Relaxed structures: amorphous Zn55Si30In15 oxide

A learned potential made each cell by melting and quenching, and DFT then relaxed it at 0 K.

A cell of the glass, with its volume free (In6O58Si13Zn23), relaxed in r2SCAN+rVV10:
100
Lattice="10.7458 0 0 0 10.7458 0 0 0 10.7458" pbc="T T T"
O 9.511 4.326 0.022
O 5.053 0.88 0.215
O 3.171 7.631 0.173
Zn 4.46 3.611 0.289
Zn 7.956 5.386 0.405
Zn 8.565 0.187 0.484
O 1.762 5.356 0.526
Zn 9.721 8.312 0.522
O 9.468 1.894 1.135
O 1.675 0.888 1.185
O 0.72 9.136 1.181
O 6.646 4.285 1.358
O 8.762 6.806 1.5
O 8.379 9.395 1.599
Si 5.455 0.46 1.749
O 5.488 6.994 1.743
O 5.24 9.617 1.882
Zn 6.814 8.411 2.048
O 6.967 0.866 2.107
O 3.685 3.699 2.091
Si 1.189 10.359 2.094
In 7.743 2.735 2.164
Zn 2.115 5.093 2.395
In 3.803 8.195 2.414
O 4.476 1.236 2.738
In 0.244 2.361 2.666
Zn 5.818 5.329 2.777
O 0.039 0.22 3.106
Si 8.93 6.947 3.129
Si 3.652 2.52 3.228
O 2.285 9.675 3.162
Zn 9.118 9.912 3.249
O 2.541 6.785 3.256
O 2.182 1.88 3.631
O 1.002 4.123 3.571
O 10.066 8.033 3.552
O 9.202 2.843 3.732
O 9.25 5.481 3.692
O 7.521 7.529 3.723
O 7.012 4.035 4.049
Zn 1.123 7.867 4.025
Si 8.59 4.193 4.41
O 5.108 5.883 4.481
O 4.537 8.461 4.565
Zn 2.502 0.283 4.652
O 4.129 3.095 4.65
O 8.668 10.33 5.029
Zn 2.142 3.709 5.113
Zn 3.43 6.682 5.144
Zn 6.352 7.242 5.216
Zn 5.525 4.257 5.392
O 4.186 0.27 5.555
Si 4.722 9.505 5.8
O 1.671 7.778 5.887
O 6.931 1.411 6
O 8.762 4.463 5.978
Zn 10.279 10.157 5.951
O 6.35 9.532 6.091
O 1.2 0.345 6.211
Si 7.53 10.708 6.169
O 2.714 5.202 6.253
O 10.444 2.558 6.511
Zn 5.132 1.71 6.604
O 2.319 2.596 6.842
Zn 1.206 6.263 6.987
O 6.437 6.655 7.009
Si 0.976 1.737 7.131
O 3.918 8.899 7.076
O 5.252 3.669 7.19
Si 9.617 3.813 7.175
Zn 1.928 9.231 7.308
O 10.646 9.123 7.537
O 8.414 10.452 7.53
O 10.675 4.937 7.741
In 3.34 4.12 8.013
O 8.541 3.388 8.293
O 8.395 7.957 8.32
O 5.261 0.711 8.428
Zn 6.713 4.198 8.423
Si 6.945 7.255 8.4
Si 9.27 9.332 8.403
O 0.618 1.472 8.677
O 2.194 5.969 8.825
Zn 4.577 9.616 8.775
O 5.892 8.233 9.243
O 2.598 9.948 9.19
O 7.054 5.942 9.44
Si 5.981 1.453 9.69
O 3.025 2.985 9.747
O 5.822 3.057 9.745
In 0.116 5.465 9.832
In 2.233 1.132 9.944
O 7.55 1.197 9.949
O 0.079 7.468 9.895
O 9.512 9.841 9.895
Zn 9.059 2.58 10.001
O 4.286 5.392 10.164
Zn 1.549 8.67 10.213
Si 2.844 6.131 10.334
Zn 5.435 6.915 10.593

A cell of the glass, with its volume free (In6O56Si12Zn23), relaxed in r2SCAN+rVV10:
97
Lattice="10.6284 0 0 0 10.6284 0 0 0 10.6284" pbc="T T T"
O 8.375 1.984 0.241
O 0.473 3.679 0.264
Zn 9.249 8.287 0.352
O 3.338 0.016 0.469
O 4.586 6.607 0.614
O 7.412 7.373 0.553
Si 4.862 0.589 0.671
O 6.049 10.086 0.848
O 8.346 4.433 1.341
Zn 2.096 9.428 1.386
Si 8.548 2.82 1.623
Zn 1.137 6.279 1.702
O 10.015 6.997 1.84
O 1.961 2.118 1.851
Si 0.787 3.216 1.85
O 4.901 1.586 1.956
O 2.523 7.623 1.966
O 8.764 9.408 1.989
Si 3.979 6.914 2.106
O 10.022 2.565 2.277
In 6.853 8.584 2.275
O 1.28 4.55 2.599
Zn 8.622 5.869 2.645
O 7.584 2.511 2.873
O 4.976 7.872 2.98
Zn 3.411 2.018 3.103
O 3.913 5.608 3.096
O 1.1 9.688 3.139
Zn 6.364 1.16 3.181
In 10.015 8.497 3.342
O 6.469 10.01 3.75
O 7.442 6.963 3.753
O 3.256 0.277 3.986
O 9.327 4.749 4.086
Zn 2.52 4.736 4.169
Zn 7.81 3.613 4.442
O 0.613 6.637 4.387
Si 1.788 10.402 4.443
In 5.472 6.329 4.593
O 3.516 3.142 4.717
O 5.919 4.206 4.684
Zn 4.826 10.231 4.855
O 5.595 1.54 5.042
Si 10.482 5.319 5.067
O 0.763 0.82 5.152
Si 5.019 3.013 5.344
O 9.263 8.726 5.313
Zn 7.537 9.756 5.298
O 0.992 4.227 5.466
Zn 8.234 7.057 5.686
Zn 1.693 7.521 5.663
O 2.136 9.353 5.664
O 3.595 6.514 5.779
O 8.548 0.616 5.89
O 5.838 9.082 6.14
O 7.861 3.182 6.308
Zn 10.2 10.248 6.309
Zn 0.827 2.452 6.375
O 9.696 5.923 6.362
O 6.64 6.293 6.406
Si 8.37 1.793 6.98
O 5.067 3.203 7.019
Zn 2.381 10.579 7.333
O 2.378 1.865 7.395
Si 3.435 6.643 7.41
O 9.876 1.991 7.577
In 6.822 4.578 7.55
O 1.889 7.145 7.616
Si 5.284 9.121 7.672
O 4.297 10.427 7.698
Zn 3.059 3.535 7.755
O 0.602 9.936 7.941
Zn 5.241 1.492 8.022
O 7.268 1.354 8.102
Zn 10.092 5.385 8.117
O 4.421 7.775 8.07
O 3.732 5.27 8.181
O 1.018 4.265 8.436
O 8.632 4.214 8.801
O 6.383 9.135 8.865
Zn 1.006 7.406 9.344
O 6.203 5.462 9.375
Zn 9.783 2.591 9.472
O 9.747 6.806 9.493
Si 0.145 10.238 9.493
O 9.185 9.916 9.678
In 7.363 0.262 9.933
Si 1.593 4.426 9.927
Zn 5.883 7.506 9.947
O 0.565 1.104 9.959
O 5.348 1.386 9.965
O 2.99 3.538 10.074
Zn 4.398 5.052 10.078
In 8.139 5.601 10.28
O 1.805 5.934 10.448
O 0.908 9.083 10.42
Zn 2.327 1.636 10.554

A cell of the glass, with its volume free (In6O58Si13Zn23), relaxed in r2SCAN+rVV10:
100
Lattice="10.7119 0 0 0 10.7119 0 0 0 10.7119" pbc="T T T"
O 3.675 4.743 0.065
Zn 9.322 0.307 0.246
Zn 3.783 8.86 0.268
Zn 2.446 3.283 0.628
O 0.078 1.447 0.781
Zn 10.177 3.296 0.973
O 2.336 10.055 0.962
O 3.66 1.854 1.1
O 9.283 5.114 1.137
O 5.767 3.408 1.217
Zn 0.541 8.428 1.159
In 6.406 7.014 1.482
O 4.416 7.504 1.462
O 1.174 4.234 1.696
O 9.299 7.969 1.69
Si 4.902 2.254 2.021
O 1.52 7.023 2.183
O 8.926 10.535 2.256
O 5.736 0.946 2.449
O 9.176 2.623 2.607
Si 2.291 10.357 2.594
O 6.99 8.747 2.703
Si 8.589 8.988 2.744
Zn 7.573 1.368 2.807
Si 1.257 5.469 2.754
O 0.823 9.644 2.895
In 10.551 1.003 3.034
O 7.115 5.832 3.026
O 1.995 1.155 3.218
O 4.34 3.084 3.337
In 8.713 4.584 3.295
In 3.416 7.461 3.281
O 3.58 9.703 3.335
O 2.632 5.383 3.664
O 10.61 5.637 3.653
Zn 0.188 7.748 3.813
In 5.663 9.754 4.017
O 6.929 3.055 4.066
O 9.255 8.656 4.216
O 7.345 0.269 4.498
O 5.074 7.643 4.467
Si 5.417 3.175 4.589
Zn 6.386 6.313 4.769
O 1.83 7.833 4.82
Zn 2.986 1.658 4.859
O 9.903 0.991 5.06
O 4.861 1.889 5.44
Zn 8.091 2.034 5.427
O 9.004 3.808 5.394
O 5.198 4.616 5.359
Zn 8.768 10.123 5.475
In 3.141 4.941 5.601
O 8.166 6.288 5.819
O 2.302 3.154 6.033
O 1.944 0.529 6.171
Zn 0.42 1.774 6.24
O 5.796 9.601 6.176
Si 2.071 7.853 6.393
Si 8.643 4.894 6.515
Zn 9.558 7.44 6.696
Zn 5.657 0.763 6.845
O 3.039 6.589 6.801
O 3.08 9.049 6.945
O 8.32 8.895 6.955
O 7.371 1.577 7.141
O 0.646 7.94 7.196
O 10.08 5.332 7.252
Si 6.721 8.919 7.307
Si 2.672 10.58 7.459
O 7.595 4.551 7.717
O 0.107 2.769 7.77
O 6.105 7.454 7.775
O 3.979 0.723 7.908
Zn 2.421 2.875 7.938
Zn 4.222 7.634 8.086
Si 0.204 4.292 8.239
Zn 6.852 2.868 8.321
O 1.735 4.779 8.425
O 6.539 9.952 8.533
O 1.664 10.345 8.695
Zn 7.074 6.095 8.838
Zn 1.022 8.5 9.111
O 5.326 3.174 9.384
O 2.945 7.77 9.513
O 8.79 6.638 9.593
O 2.38 2.223 9.674
O 10.163 4.327 9.698
Zn 4.204 1.38 9.87
Zn 2.376 5.941 9.939
Si 6.491 10.057 10.161
Zn 1.44 0.629 10.349
O 10.406 9.414 10.318
O 0.515 6.661 10.414
O 6.174 5.579 10.472
Si 9.85 5.76 10.482
Zn 8.808 8.37 10.456
O 4.939 10.357 10.495
O 7.512 0.517 10.57
Si 5.227 4.257 10.633
O 6.91 8.538 10.658

A cell of the glass, with its volume free (In6O55Si12Zn22), relaxed in r2SCAN+rVV10:
95
Lattice="10.5804 0 0 0 10.5804 0 0 0 10.5804" pbc="T T T"
O 0.744 8.147 0.238
O 4.724 5.665 0.47
O 7.399 1.705 0.734
In 0.221 10.266 0.751
Zn 8.454 7.794 0.924
Zn 2.749 2.115 1.033
Si 6.251 5.507 1.035
Si 0.556 6.75 1.078
O 1.208 3.414 1.206
Zn 8.055 3.421 1.214
O 8.701 9.643 1.352
O 6.767 6.998 1.496
Zn 3.563 5.627 2.029
O 1.813 6.44 2.036
O 9.839 6.834 2.063
O 6.319 4.429 2.232
O 5.769 10.08 2.241
O 1.324 9.797 2.541
In 7.729 0.641 2.566
O 9.81 1.092 2.568
O 3.556 1.317 2.575
Zn 10.576 2.888 2.657
Zn 5.681 8.142 2.662
O 8.962 3.843 2.806
Zn 2.339 8.25 2.788
Si 4.88 0.544 3.126
O 3.989 7.299 3.195
O 3.64 4.165 3.443
O 6.04 1.671 3.481
Zn 10.255 10.158 3.641
Zn 2.303 0.472 3.807
In 5.603 3.622 4.031
Zn 8.155 5.007 3.955
Zn 10.341 6.971 3.969
O 1.251 2.977 4.119
O 6.443 8.358 4.432
O 9.301 8.642 4.398
O 4.16 10.36 4.396
Si 2.529 3.829 4.591
O 1.384 7.832 4.657
O 6.531 5.256 4.88
Zn 3.143 6.877 4.925
O 7.742 10.554 4.999
O 0.883 0.315 5.095
Si 7.832 8.903 5.098
O 9.471 5.73 5.201
O 2.285 5.217 5.402
Zn 5.054 9.204 5.644
O 3.111 2.754 5.725
Zn 0.633 2.116 5.874
O 5.658 2.612 6.041
In 0.736 9.093 6.151
Zn 6.888 1.088 6.377
Zn 6.575 6.286 6.422
O 3.823 7.893 6.441
O 7.743 7.989 6.456
O 0.194 3.847 6.657
Si 9.836 5.177 6.686
Si 4.299 2.914 6.88
O 5.676 10.289 7.176
O 9.654 9.695 7.268
O 0.225 6.286 7.436
O 4.055 4.395 7.487
In 1.966 4.95 7.545
O 0.597 1.22 7.636
O 8.49 1.518 7.577
O 8.49 4.863 7.589
O 1.713 8.678 7.92
Si 9.761 0.557 8.04
Si 3.202 7.98 7.965
O 3.83 1.883 8.09
O 6.081 6.431 8.21
Zn 8.235 8.605 8.173
O 2.934 6.52 8.625
O 6.119 2.813 8.72
Si 5.466 9.864 8.743
Zn 1.93 1.682 8.936
In 8.096 3.181 8.853
O 4.236 8.824 8.874
Zn 7.752 6.14 9.046
Zn 0.32 7.507 8.991
Zn 4.648 5.517 9.077
O 1.536 3.659 9.156
O 6.893 9.349 9.323
Si 4.892 2.074 9.455
O 9.603 0.249 9.614
O 8.981 7.484 9.574
O 5.154 0.509 9.766
O 9.629 3.346 10.214
Zn 7.777 0.082 10.415
Si 0.543 3.967 10.41
O 7.304 4.893 10.499
O 0.414 5.61 10.488
O 1.779 0.79 10.576
O 4.144 2.89 10.57

A cell of the glass, with its volume free (In6O55Si12Zn22), relaxed in r2SCAN+rVV10:
95
Lattice="10.6797 0 0 0 10.6797 0 0 0 10.6797" pbc="T T T"
Zn 3.404 10.609 0.041
O 2.029 6.308 0.09
Zn 0.59 7.578 0.176
Zn 3.977 6.266 0.265
O 6.859 2.987 0.428
O 1.08 3.773 0.366
In 8.25 4.671 0.435
O 4.685 9.309 0.433
O 9.607 6.445 0.6
O 4.308 1.744 0.804
Zn 8.057 7.649 0.788
Zn 2.263 2.026 0.933
Zn 8.527 1.89 1.057
O 2.21 0.104 1.557
O 8.905 9.316 1.589
O 9.453 3.44 1.735
Zn 5.886 1.958 1.939
Si 0.35 3.736 1.862
O 4.06 7.251 1.936
O 6.522 8.157 1.911
Si 4.987 8.606 1.908
O 7.487 5.663 2.074
O 0.904 8.032 2.14
O 7.463 0.846 2.24
O 1.188 2.526 2.547
Zn 10.15 6.683 2.51
Zn 0.734 9.909 2.458
O 0.641 5.093 2.713
Si 8.464 10.339 2.793
Zn 2.464 7.412 2.954
O 9.931 0.312 3.093
Zn 3.293 0.446 3.125
O 4.644 9.625 3.129
O 6.159 3.704 3.229
Si 7.124 5.025 3.5
O 3.568 4.088 3.643
Zn 7.364 7.783 3.681
O 4.792 1.641 3.774
O 9.235 7.357 4.046
O 7.58 9.71 4.035
Si 4.834 3.27 4.136
Zn 1.765 4.112 4.056
O 6.32 6.209 4.321
O 1.788 10.606 4.282
Zn 0.364 1.283 4.382
O 8.408 4.603 4.402
Zn 5.861 10.618 4.416
O 2.908 7.666 4.787
O 0.606 3.035 5.145
Zn 9.19 3.19 5.379
O 9.222 1.318 5.491
O 5.286 3.65 5.642
O 1.151 5.739 5.586
In 9.652 6.129 5.58
Zn 5.267 5.763 5.86
In 2.605 9.624 5.875
O 4.491 10.5 6.038
Si 2.379 6.743 6.052
O 6.838 0.562 6.304
O 3.53 5.784 6.631
Si 8.449 0.628 6.707
O 9.638 4.454 6.831
In 1.039 3.937 6.965
O 1.83 7.963 7.008
O 9.025 9.848 7.125
Zn 4.43 3.103 7.206
Si 5.53 0.176 7.259
O 6.48 6.584 7.265
O 2.6 2.536 7.378
O 1.595 10.632 7.402
O 9.586 7.163 7.459
In 7.816 8.247 7.754
Zn 0.244 8.758 7.865
O 8.429 1.645 7.989
O 5.932 9.479 8.009
Si 1.795 1.331 8.2
O 5.096 1.425 8.21
O 0.316 2.088 8.276
O 5.593 4.283 8.431
Zn 9.532 5.419 8.555
O 1.083 5.027 8.709
Si 6.206 5.778 8.678
Si 9.547 2.152 9.053
O 7.67 5.743 9.39
O 9.315 3.655 9.551
O 5.283 6.734 9.645
O 2.397 1.176 9.682
O 0.222 9.02 9.726
Zn 5.832 8.666 9.765
O 7.788 8.684 9.796
In 5.106 2.874 9.94
Si 1.908 4.841 10.089
O 3.461 4.32 10.152
O 9.521 1.11 10.307
Zn 9.324 9.855 10.364

A cell of the glass, with its volume free (In6O55Si12Zn22), relaxed in r2SCAN+rVV10:
95
Lattice="10.6394 0 0 0 10.6394 0 0 0 10.6394" pbc="T T T"
O 3.734 7.484 0.014
In 2.64 0.951 0.061
O 9.302 1.297 0.238
O 9.002 8.518 0.452
O 1.747 4.919 0.788
O 5.635 9.381 0.832
Si 7.865 5.719 0.958
Zn 0.513 6.328 1.106
O 1.751 9.846 1.064
Zn 8.142 2.548 1.224
O 1.473 2.182 1.313
O 7.304 4.252 1.409
Si 4.946 1.997 1.492
O 6.68 6.725 1.454
Zn 5.412 4.92 1.649
O 9.293 6.089 1.582
Zn 10.574 1.067 1.717
Zn 4.849 7.656 1.672
O 6.486 1.603 1.812
O 4.037 0.739 2.015
O 4.369 3.344 2.165
Zn 2.391 3.681 2.216
O 0.733 7.781 2.423
Zn 9.332 7.925 2.505
Si 1.281 9.298 2.542
In 6.087 10.306 2.623
O 9.381 2.264 2.784
O 4.193 6.041 2.768
O 0.004 10.243 2.995
O 7.931 9.454 3.108
O 5.254 8.47 3.525
O 2.465 9.504 3.658
Zn 3.443 0.522 3.815
O 2.256 4.629 3.916
Zn 9.056 10.595 4.103
Si 3.588 5.539 4.173
Si 9.736 2.563 4.324
O 8.971 7.313 4.385
In 7.027 7.864 4.377
O 5.488 0.456 4.526
O 0.63 2.012 4.572
Zn 3.694 8.483 4.748
O 9.75 4.095 4.796
O 4.672 4.628 5.019
O 3.161 1.891 5.073
O 8.751 1.552 5.197
Zn 1.005 4.692 5.35
O 3.24 6.708 5.267
O 6.892 6.056 5.557
Si 1.686 1.754 5.784
In 9.015 5.797 5.818
Zn 4.82 2.338 5.961
O 6.988 9.309 6.02
Si 5.719 10.369 5.999
Si 5.811 5.004 6.143
O 4.322 9.573 6.304
O 6.396 3.5 6.359
O 0.325 6.103 6.368
O 1.509 0.416 6.59
O 1.552 3.172 6.685
O 6.054 0.97 7.001
In 7.89 2.193 7.098
Zn 3.306 6.467 7.259
Zn 2.663 9.847 7.434
O 8.666 4.577 7.532
O 5.141 5.627 7.498
O 3.93 2.909 7.699
Zn 0.574 7.2 7.829
Zn 7.677 8.94 7.817
O 2.336 7.979 7.935
O 9.51 1.556 8.139
Si 2.421 3.427 8.075
O 9.347 7.993 8.326
O 2.436 5.021 8.418
O 6.256 8.207 8.971
O 7.335 3.125 9.128
In 5.311 3.323 9.147
Si 8.464 4.372 9.116
O 7.888 10.398 9.182
O 1.883 2.525 9.299
Zn 5.892 6.39 9.275
O 3.207 10.178 9.32
Si 9.289 0.585 9.4
O 10.49 10.062 9.501
Zn 4.737 9.119 9.711
Si 9.941 8.525 9.774
O 7.763 5.699 9.885
O 0.558 7.49 10.025
O 9.663 4.061 10.102
Zn 2.195 8.578 10.127
O 4.944 5.002 10.287
Zn 3.082 5.681 10.263
O 4.6 1.963 10.531
Zn 0.692 3.443 10.548
Zn 7.272 9.079 10.599
